Relaxed crystal structures

Ca2CdO2Cl2 (C2/m), relaxed in HSE06:
{"group": "C2/m", "cell": {"a": 12.787, "b": 3.792, "c": 6.716, "beta": 119.71}, "sites": [["Ca", "4i", 0.2293, 0, 0.7744], ["Cd", "2a", 0, 0, 0], ["O", "4i", 0.169, 0, 0.0385], ["Cl", "4i", 0.3963, 0, 0.5993]]}

CaGa2O4 (Pnma), relaxed in HSE06:
{"group": "Pnma", "cell": {"a": 9.116, "b": 2.983, "c": 10.565}, "sites": [["Ca", "4c", 0.7574, 0.25, 0.6545], ["Ga", "4c", 0.418, 0.25, 0.1042], ["Ga", "4c", 0.4356, 0.25, 0.6115], ["O", "4c", 0.204, 0.25, 0.1605], ["O", "4c", 0.1173, 0.25, 0.4779], ["O", "4c", 0.5269, 0.25, 0.7837], ["O", "4c", 0.4185, 0.25, 0.428]]}

CaInGaO4 (Pnma), relaxed in HSE06:
{"group": "Pnma", "cell": {"a": 9.298, "b": 3.093, "c": 11.051}, "sites": [["Ca", "4c", 0.7566, 0.25, 0.6486], ["Ga", "4c", 0.428, 0.25, 0.1039], ["In", "4c", 0.4216, 0.25, 0.6148], ["O", "4c", 0.2271, 0.25, 0.1715], ["O", "4c", 0.1181, 0.25, 0.482], ["O", "4c", 0.5129, 0.25, 0.7949], ["O", "4c", 0.415, 0.25, 0.4219]]}

CaScGaO4 (Pnma), relaxed in HSE06:
{"group": "Pnma", "cell": {"a": 9.196, "b": 3.062, "c": 10.897}, "sites": [["Ca", "4c", 0.7555, 0.25, 0.6509], ["Ga", "4c", 0.4257, 0.25, 0.1052], ["Sc", "4c", 0.4243, 0.25, 0.6127], ["O", "4c", 0.22, 0.25, 0.1679], ["O", "4c", 0.1194, 0.25, 0.4805], ["O", "4c", 0.5163, 0.25, 0.7904], ["O", "4c", 0.4218, 0.25, 0.4223]]}

Ca2LaGa3O8 (Pmc21), relaxed in HSE06:
{"group": "Pmc2_1", "cell": {"a": 11.122, "b": 5.549, "c": 5.432}, "sites": [["La", "2a", 0, 0.7547, 0.52], ["Ca", "4c", 0.3144, 0.775, 0.4742], ["Ga", "4c", 0.177, 0.741, 0], ["Ga", "2b", 0.5, 0.6814, 0.9509], ["O", "2a", 0, 0.6812, 0.9944], ["O", "4c", 0.1511, 0.9825, 0.2674], ["O", "4c", 0.1996, 0.5251, 0.7272], ["O", "4c", 0.3585, 0.8255, 0.0332], ["O", "2b", 0.5, 0.6219, 0.6079]]}

CaP2N4 (P21), relaxed in r2SCAN:
{"group": "P2_1", "cell": {"a": 7.956, "b": 8.328, "c": 4.848, "beta": 92.73}, "sites": [["Ca", "2a", 0.4948, 0.0071, 0.2485], ["Ca", "2a", 0.035, 1, 0.1889], ["P", "2a", 0.1885, 0.8377, 0.7105], ["P", "2a", 0.8058, 0.8427, 0.737], ["P", "2a", 0.7004, 0.6728, 0.2276], ["P", "2a", 0.6806, 0.1736, 0.7998], ["N", "2a", 0.2613, 0.1847, 0.4385], ["N", "2a", 0.7395, 0.3125, 0.5915], ["N", "2a", 0.3224, 0.4926, 0.3239], ["N", "2a", 0.2823, 0.9868, 0.8699], ["N", "2a", 0.1734, 0.2886, 0.9378], ["N", "2a", 0.2089, 0.6779, 0.9053], ["N", "2a", 0.4893, 0.2251, 0.8748], ["N", "2a", 0.9933, 0.8996, 0.662]]}

CaGa2O4 (R-3m), relaxed in HSE06:
{"group": "R-3m", "cell": {"a": 3.43, "c": 25.241}, "sites": [["Ca", "3a", 0, 0, 0], ["Ga", "6c", 0, 0, 0.2147], ["O", "6c", 0, 0, 0.2847], ["O", "6c", 0, 0, 0.1344]]}

CaScInO4 (Pnma), relaxed in HSE06:
{"group": "Pnma", "cell": {"a": 9.556, "b": 3.166, "c": 11.226}, "sites": [["Ca", "4c", 0.7579, 0.25, 0.6508], ["Sc", "4c", 0.4219, 0.25, 0.1057], ["In", "4c", 0.4285, 0.25, 0.6142], ["O", "4c", 0.2132, 0.25, 0.1745], ["O", "4c", 0.1211, 0.25, 0.4776], ["O", "4c", 0.5187, 0.25, 0.7887], ["O", "4c", 0.4129, 0.25, 0.4242]]}

CaInGaO4 (Pnma), relaxed in HSE06:
{"group": "Pnma", "cell": {"a": 9.476, "b": 3.116, "c": 10.862}, "sites": [["Ca", "4c", 0.7569, 0.25, 0.6542], ["In", "4c", 0.4083, 0.25, 0.108], ["Ga", "4c", 0.443, 0.25, 0.6095], ["O", "4c", 0.1878, 0.25, 0.1654], ["O", "4c", 0.122, 0.25, 0.4688], ["O", "4c", 0.5363, 0.25, 0.7696], ["O", "4c", 0.416, 0.25, 0.434]]}

CaInGaO4 (P21/c), relaxed in HSE06:
{"group": "P2_1/c", "cell": {"a": 6.233, "b": 10.885, "c": 9.375, "beta": 90.03}, "sites": [["Ca", "4e", 0.1196, 0.653, 0.7561], ["Ca", "4e", 0.627, 0.6491, 0.7542], ["Ga", "4e", 0.1209, 0.1036, 0.4195], ["In", "4e", 0.6285, 0.1106, 0.4193], ["Ga", "4e", 0.1241, 0.6148, 0.4353], ["In", "4e", 0.6332, 0.6098, 0.4256], ["O", "4e", 0.1078, 0.1634, 0.2134], ["O", "4e", 0.6375, 0.1737, 0.2], ["O", "4e", 0.117, 0.4752, 0.1137], ["O", "4e", 0.6334, 0.4782, 0.1286], ["O", "4e", 0.1046, 0.7783, 0.5215], ["O", "4e", 0.6464, 0.7864, 0.5283], ["O", "4e", 0.1208, 0.4376, 0.4128], ["O", "4e", 0.6323, 0.4159, 0.4191]]}

CaMgSnO4 (P21/c), relaxed in r2SCAN:
{"group": "P2_1/c", "cell": {"a": 6.201, "b": 10.99, "c": 9.403, "beta": 89.97}, "sites": [["Ca", "4e", 0.1308, 0.6534, 0.7574], ["Ca", "4e", 0.6158, 0.6538, 0.7561], ["Sn", "4e", 0.1335, 0.104, 0.4165], ["Mg", "4e", 0.6207, 0.1061, 0.4174], ["Sn", "4e", 0.1331, 0.6137, 0.4346], ["Mg", "4e", 0.6193, 0.6131, 0.4352], ["O", "4e", 0.1184, 0.1676, 0.2057], ["O", "4e", 0.632, 0.1697, 0.205], ["O", "4e", 0.1192, 0.4754, 0.1212], ["O", "4e", 0.6303, 0.4754, 0.1219], ["O", "4e", 0.1196, 0.7849, 0.525], ["O", "4e", 0.6282, 0.7823, 0.5276], ["O", "4e", 0.1174, 0.4272, 0.4135], ["O", "4e", 0.6324, 0.4255, 0.4171]]}

Ca2ScIn2GaO8 (Pmc21), relaxed in HSE06:
{"group": "Pmc2_1", "cell": {"a": 3.129, "b": 11.129, "c": 9.447}, "sites": [["Ca", "2a", 0, 0.3938, 0.757], ["Ca", "2b", 0.5, 0.0956, 0.2434], ["Ga", "2a", 0, 0.8605, 0.4206], ["Sc", "2b", 0.5, 0.6508, 0.5715], ["In", "2a", 0, 0.3669, 0.423], ["In", "2b", 0.5, 0.1373, 0.5728], ["O", "2a", 0, 0.9226, 0.218], ["O", "2a", 0, 0.2192, 0.1131], ["O", "2a", 0, 0.5464, 0.5038], ["O", "2a", 0, 0.1753, 0.4124], ["O", "2b", 0.5, 0.577, 0.7783], ["O", "2b", 0.5, 0.2606, 0.8725], ["O", "2b", 0.5, 0.9615, 0.4729], ["O", "2b", 0.5, 0.3297, 0.5837]]}

Ca2ScIn2GaO8 (P21/m), relaxed in HSE06:
{"group": "P2_1/m", "cell": {"a": 9.422, "b": 3.134, "c": 11.14, "beta": 88.91}, "sites": [["Ca", "2e", 0.7528, 0.25, 0.655], ["Ca", "2e", 0.263, 0.25, 0.8565], ["Ga", "2e", 0.4268, 0.25, 0.104], ["Sc", "2e", 0.9243, 0.25, 0.3935], ["In", "2e", 0.4274, 0.25, 0.6168], ["In", "2e", 0.9218, 0.25, 0.8884], ["O", "2e", 0.2263, 0.25, 0.1646], ["O", "2e", 0.7153, 0.25, 0.3201], ["O", "2e", 0.1237, 0.25, 0.4798], ["O", "2e", 0.6148, 0.25, 0.0206], ["O", "2e", 0.5227, 0.25, 0.7946], ["O", "2e", 0.0041, 0.25, 0.7105], ["O", "2e", 0.4145, 0.25, 0.4238], ["O", "2e", 0.9136, 0.25, 0.0786]]}

Ca2ScIn2GaO8 (Cm), relaxed in HSE06:
{"group": "Cm", "cell": {"a": 11.126, "b": 6.432, "c": 6.423, "beta": 125.79}, "sites": [["Ga", "2a", 0, 0, 0], ["Ca", "2a", 0.2356, 0, 0.7516], ["Ca", "2a", 0.6151, 0, 0.3753], ["Sc", "2a", 0.6124, 0, 0.8635], ["In", "4b", 0.3678, 0.2457, 0.3796], ["O", "2a", 0.3826, 0, 0.625], ["O", "2a", 0.3688, 0, 0.1659], ["O", "4b", 0.602, 0.7807, 0.6328], ["O", "2a", 0.8685, 0, 0.1261], ["O", "2a", 0.8765, 0, 0.6286], ["O", "4b", 0.1181, 0.7538, 0.1172]]}

Ca2ScIn2GaO8 (C2/m), relaxed in HSE06:
{"group": "C2/m", "cell": {"a": 10.997, "b": 6.501, "c": 6.324, "beta": 124.23}, "sites": [["Ga", "2a", 0, 0, 0], ["Sc", "2c", 0, 0, 0.5], ["In", "4e", 0.25, 0.25, 0], ["Ca", "4i", 0.3762, 0, 0.6266], ["O", "4i", 0.7685, 0, 0.2426], ["O", "4i", 0.7769, 0, 0.7985], ["O", "8j", 0.9899, 0.7881, 0.2316]]}
